Relaxed structures: RhCu5

In RhCu5, every Rh atom was replaced by Ru, Ag or Ir. Each began in the structure of RhCu5, and the atoms and the lattice relaxed within its symmetry.

RhCu5 (R32), relaxed in r2SCAN+SOC:
{"group": "R32", "cell": {"a": 4.437, "c": 12.634}, "sites": [["Cu", "6c", 0, 0, 0.3327], ["Cu", "9e", 0, 0.3311, 0.5], ["Rh", "3a", 0, 0, 0]]}

RuCu5 (R32), relaxed in PBEsol:
{"group": "R32", "cell": {"a": 4.411, "c": 12.619}, "sites": [["Cu", "6c", 0, 0, 0.3321], ["Cu", "9e", 0, 0.3314, 0.5], ["Ru", "3a", 0, 0, 0]]}

RuCu5 (R32), relaxed in r2SCAN+SOC:
{"group": "R32", "cell": {"a": 4.43, "c": 12.671}, "sites": [["Cu", "6c", 0, 0, 0.332], ["Cu", "9e", 0, 0.3309, 0.5], ["Ru", "3a", 0, 0, 0]]}

AgCu5 (R32), relaxed in r2SCAN+SOC:
{"group": "R32", "cell": {"a": 4.505, "c": 12.781}, "sites": [["Ag", "3a", 0, 0, 0], ["Cu", "6c", 0, 0, 0.3316], ["Cu", "9e", 0, 0.3245, 0.5]]}

AgCu5 (R32), held on the lattice of RhCu5, relaxed in r2SCAN+SOC:
{"group": "R32", "cell": {"a": 4.436, "c": 12.634}, "sites": [["Ag", "3a", 0, 0, 0], ["Cu", "6c", 0, 0, 0.3315], ["Cu", "9e", 0, 0.3251, 0.5]]}
